Relaxed structures: Pm-3m BaNbO3(100) on Fm-3m TaN(100)

5 cells of BaNbO3(100) on 9 of TaN(100), with [02-1] along [011]; the film is strained by +1.9% and +1.9% in the plane and −0.8% along its normal. The learned potential PET-MAD placed the film on the substrate, for up to three pairs of terminations. DFT then relaxed up to 6 Å on each side of the interface, with the rest of the substrate held and the rest of the film rigid, and the same atoms of each slab alone.

The strained slab of Pm-3m BaNbO3(100) alone (15 Ba, 15 Nb and 45 O atoms), relaxed in r2SCAN+rVV10:
75
Lattice="9.3095 0 0 0 9.3095 0 0 0 24" pbc="T T F"
O 3.068 0.506 6.987
O 0.279 1.44 6.987
O 6.791 2.368 6.987
O 3.999 3.3 6.987
O 1.204 4.233 6.988
O 7.724 5.162 6.987
O 4.93 6.091 6.988
O 2.139 7.024 6.987
O 8.652 7.956 6.988
O 5.862 8.886 6.987
Nb 7.718 0.504 7.053
Nb 2.133 2.366 7.053
Nb 5.857 4.23 7.053
Nb 0.272 6.089 7.053
Nb 3.995 7.953 7.053
Ba 4.929 1.437 8.863
Ba 8.652 3.298 8.864
Ba 3.067 5.16 8.864
Ba 6.791 7.022 8.864
Ba 1.205 8.884 8.864
O 7.722 0.506 8.952
O 2.136 2.368 8.952
O 5.86 4.229 8.952
O 0.274 6.092 8.952
O 3.998 7.953 8.952
O 3.067 0.505 10.993
Nb 7.722 0.505 10.991
O 0.274 1.436 10.993
Nb 2.136 2.367 10.991
O 6.791 2.367 10.993
O 3.998 3.298 10.993
O 1.205 4.229 10.993
Nb 5.86 4.229 10.991
O 7.722 5.16 10.993
Nb 0.275 6.091 10.991
O 4.929 6.091 10.993
O 2.136 7.021 10.993
Nb 3.998 7.952 10.991
O 8.653 7.953 10.993
O 5.86 8.883 10.993
O 7.722 0.505 13.017
Ba 4.929 1.435 12.971
O 2.136 2.367 13.017
Ba 8.653 3.296 12.971
O 5.86 4.229 13.017
Ba 3.067 5.158 12.971
O 0.274 6.09 13.017
Ba 6.791 7.02 12.971
O 3.998 7.952 13.017
Ba 1.206 8.882 12.971
O 3.069 0.506 15.044
O 0.274 1.438 15.045
O 6.793 2.368 15.044
O 3.998 3.299 15.045
O 1.207 4.23 15.044
O 7.721 5.161 15.045
O 4.931 6.092 15.044
O 2.136 7.023 15.045
O 8.655 7.954 15.044
O 5.859 8.885 15.045
Nb 7.723 0.507 15.052
Nb 2.137 2.369 15.052
Nb 5.861 4.231 15.052
Nb 0.275 6.093 15.052
Nb 3.999 7.955 15.052
Ba 4.935 1.44 16.901
Ba 8.659 3.302 16.901
Ba 3.073 5.164 16.901
Ba 6.797 7.026 16.901
Ba 1.211 8.888 16.901
O 7.718 0.5 17.032
O 2.133 2.362 17.032
O 5.856 4.224 17.032
O 0.271 6.086 17.032
O 3.994 7.948 17.032

The interface (15 Ba, 54 N, 15 Nb, 45 O and 54 Ta atoms), relaxed in r2SCAN+rVV10:
183
Lattice="9.3095 0 0 0 9.3095 0 0 0 38.4" pbc="T T F"
N 2.826 3.003 6.921
N 5.929 3.003 6.921
N 9.032 3.003 6.921
N 2.826 6.106 6.921
N 5.929 6.106 6.921
N 9.032 6.106 6.921
N 2.826 9.209 6.921
N 5.929 9.209 6.921
N 9.032 9.209 6.921
Ta 1.272 1.448 7.282
Ta 4.376 1.448 7.282
Ta 7.479 1.448 7.282
Ta 1.272 4.551 7.282
Ta 4.376 4.551 7.282
Ta 7.479 4.551 7.282
Ta 1.272 7.654 7.282
Ta 4.376 7.654 7.282
Ta 7.479 7.654 7.282
Ta 2.865 3.025 9.207
Ta 5.969 3.025 9.207
Ta 9.072 3.025 9.207
Ta 2.865 6.128 9.207
Ta 5.969 6.128 9.207
Ta 9.072 6.128 9.207
Ta 2.865 9.231 9.207
Ta 5.969 9.231 9.207
Ta 9.072 9.231 9.207
N 1.314 1.476 9.459
N 4.418 1.476 9.459
N 7.521 1.476 9.459
N 1.314 4.58 9.459
N 4.418 4.58 9.459
N 7.521 4.58 9.459
N 1.314 7.683 9.459
N 4.418 7.683 9.459
N 7.521 7.683 9.459
N 2.802 3.011 11.462
N 5.905 3.011 11.462
N 9.009 3.011 11.462
N 2.802 6.114 11.462
N 5.905 6.114 11.462
N 9.009 6.114 11.462
N 2.802 9.217 11.462
N 5.905 9.217 11.462
N 9.009 9.217 11.462
Ta 1.259 1.462 11.673
Ta 4.362 1.462 11.673
Ta 7.465 1.462 11.673
Ta 1.259 4.565 11.673
Ta 4.362 4.565 11.673
Ta 7.465 4.565 11.673
Ta 1.259 7.668 11.673
Ta 4.362 7.668 11.673
Ta 7.465 7.668 11.673
Ta 0.037 0.094 13.623
Ta 3.153 0.092 13.622
Ta 6.249 0.093 13.627
Ta 0.039 3.203 13.626
Ta 3.15 3.202 13.624
Ta 6.249 3.201 13.624
Ta 0.046 6.302 13.624
Ta 3.144 6.3 13.626
Ta 6.246 6.306 13.626
N 1.579 1.642 13.93
N 4.681 1.641 13.966
N 7.78 1.64 13.965
N 1.575 4.746 13.968
N 4.681 4.743 13.971
N 7.779 4.749 13.963
N 1.578 7.845 13.967
N 4.677 7.846 13.968
N 7.781 7.846 13.967
N 9.265 0.04 15.916
N 3.051 0.058 15.92
N 6.136 0.06 15.947
N 9.249 3.144 15.916
N 3.031 3.157 15.918
N 6.158 6.253 15.931
N 9.256 6.275 15.945
N 6.171 3.145 15.952
N 3.054 6.244 15.958
Ta 1.489 1.602 16.104
Ta 4.604 1.61 16.155
Ta 7.704 1.596 16.16
Ta 1.498 4.717 16.157
Ta 4.605 4.699 16.159
Ta 7.719 4.699 16.151
Ta 1.509 7.804 16.16
Ta 4.603 7.814 16.157
Ta 7.715 7.826 16.15
Ta 3.097 0.072 18.05
Ta 3.152 3.165 18.049
Ta 6.213 6.311 18.046
Ta 6.282 0.043 18.1
Ta 0.004 0.098 18.052
Ta 0.05 3.206 18.05
Ta 6.177 3.214 18.102
Ta 9.296 6.224 18.093
Ta 3.148 6.332 18.113
N 1.57 1.638 18.406
N 4.677 1.6 18.508
N 7.775 1.659 18.511
N 1.601 4.73 18.524
N 7.744 4.716 18.508
N 4.657 4.761 18.535
N 1.537 7.836 18.511
N 7.807 7.811 18.524
N 4.685 7.869 18.535
Ba 4.362 0.599 21.384
Ba 8.027 2.356 21.389
Ba 2.407 4.314 21.392
Ba 6.191 6.107 21.438
O 3.334 6.982 21.448
Ba 0.656 7.982 21.383
O 1.52 1.463 21.475
O 5.34 3.302 21.456
O 9.028 5.271 21.461
O 7.045 9 21.455
O 8.974 0.542 23.398
Nb 1.534 1.479 23.36
O 6.185 1.48 23.437
O 3.401 2.413 23.384
O 0.6 3.347 23.393
Nb 5.257 3.339 23.368
O 7.126 4.282 23.393
O 4.335 5.195 23.386
Nb 8.981 5.204 23.369
O 1.532 6.135 23.435
Nb 3.396 7.065 23.364
O 8.037 7.074 23.383
O 5.248 7.984 23.378
O 2.471 8.92 23.39
Nb 7.118 8.925 23.365
O 1.536 1.479 25.402
O 5.257 3.349 25.398
O 8.974 5.209 25.4
O 3.403 7.061 25.395
O 7.111 8.918 25.397
Ba 4.326 0.548 25.462
Ba 8.05 2.409 25.462
Ba 2.463 4.273 25.463
Ba 6.187 6.134 25.472
Ba 0.603 7.996 25.461
O 8.979 0.548 27.437
Nb 1.534 1.48 27.437
O 6.187 1.48 27.436
O 3.394 2.41 27.437
O 0.602 3.342 27.436
Nb 5.257 3.342 27.437
O 7.117 4.272 27.437
O 4.325 5.204 27.436
Nb 8.981 5.204 27.437
O 1.532 6.134 27.437
Nb 3.396 7.065 27.437
O 8.049 7.066 27.436
O 5.255 7.996 27.437
O 2.464 8.928 27.436
Nb 7.119 8.927 27.437
Ba 4.324 0.549 29.541
O 1.53 1.479 29.475
Ba 8.047 2.411 29.541
O 5.254 3.341 29.475
Ba 2.462 4.273 29.541
O 8.978 5.202 29.475
Ba 6.186 6.135 29.541
O 3.392 7.064 29.475
Ba 0.6 7.997 29.541
O 7.116 8.926 29.475
Nb 1.533 1.482 31.391
O 6.187 1.484 31.45
O 0.601 3.346 31.45
Nb 5.257 3.344 31.391
O 4.325 5.208 31.45
Nb 8.98 5.206 31.391
Nb 3.395 7.068 31.391
O 8.049 7.07 31.45
O 2.463 8.932 31.45
Nb 7.118 8.93 31.391
O 8.977 0.55 31.451
O 3.391 2.412 31.451
O 7.115 4.274 31.451
O 1.529 6.136 31.451
O 5.253 7.998 31.451

The strained slab of Pm-3m BaNbO3(100) alone (15 Ba, 15 Nb and 45 O atoms), relaxed in r2SCAN+rVV10:
75
Lattice="9.3095 0 0 0 9.3095 0 0 0 24" pbc="T T F"
O 1.388 1.391 7.004
O 5.112 3.253 7.004
O 8.836 5.115 7.004
O 3.25 6.977 7.004
O 6.974 8.839 7.004
Ba 4.185 0.466 7.052
Ba 7.909 2.327 7.052
Ba 2.323 4.189 7.052
Ba 6.047 6.051 7.052
Ba 0.461 7.913 7.052
O 8.837 0.463 8.956
Nb 1.391 1.395 8.953
O 6.045 1.394 8.955
O 3.252 2.325 8.956
O 0.46 3.256 8.955
Nb 5.114 3.256 8.953
O 6.975 4.187 8.955
O 4.184 5.118 8.955
Nb 8.838 5.118 8.953
O 1.39 6.049 8.956
Nb 3.252 6.98 8.953
O 7.907 6.98 8.955
O 5.113 7.91 8.955
O 2.322 8.841 8.956
Nb 6.976 8.842 8.953
O 1.39 1.394 10.972
O 5.114 3.256 10.972
O 8.838 5.117 10.972
O 3.252 6.979 10.972
O 6.976 8.841 10.972
Ba 4.183 0.463 11.077
Ba 7.907 2.325 11.077
Ba 2.321 4.186 11.077
Ba 6.045 6.048 11.078
Ba 0.46 7.91 11.078
O 8.837 0.462 13.017
Nb 1.391 1.393 13.017
O 6.045 1.394 13.016
O 3.251 2.324 13.017
O 0.459 3.256 13.016
Nb 5.115 3.255 13.017
O 6.975 4.186 13.017
O 4.183 5.118 13.016
Nb 8.838 5.117 13.017
O 1.389 6.048 13.017
Nb 3.253 6.979 13.017
O 7.907 6.98 13.016
O 5.113 7.91 13.017
O 2.321 8.842 13.016
Nb 6.977 8.841 13.017
Ba 4.181 0.463 15.121
O 1.388 1.393 15.055
Ba 7.905 2.325 15.121
O 5.111 3.254 15.055
Ba 2.319 4.187 15.121
O 8.835 5.116 15.055
Ba 6.043 6.049 15.121
O 3.249 6.978 15.055
Ba 0.457 7.91 15.121
O 6.973 8.84 15.055
O 8.834 0.464 17.031
Nb 1.39 1.396 16.971
O 6.044 1.398 17.03
O 3.248 2.326 17.031
O 0.458 3.26 17.03
Nb 5.114 3.258 16.971
O 6.972 4.188 17.031
O 4.182 5.122 17.03
Nb 8.838 5.12 16.971
O 1.386 6.05 17.031
Nb 3.252 6.982 16.971
O 7.906 6.984 17.03
O 5.11 7.912 17.031
O 2.32 8.845 17.03
Nb 6.976 8.844 16.971
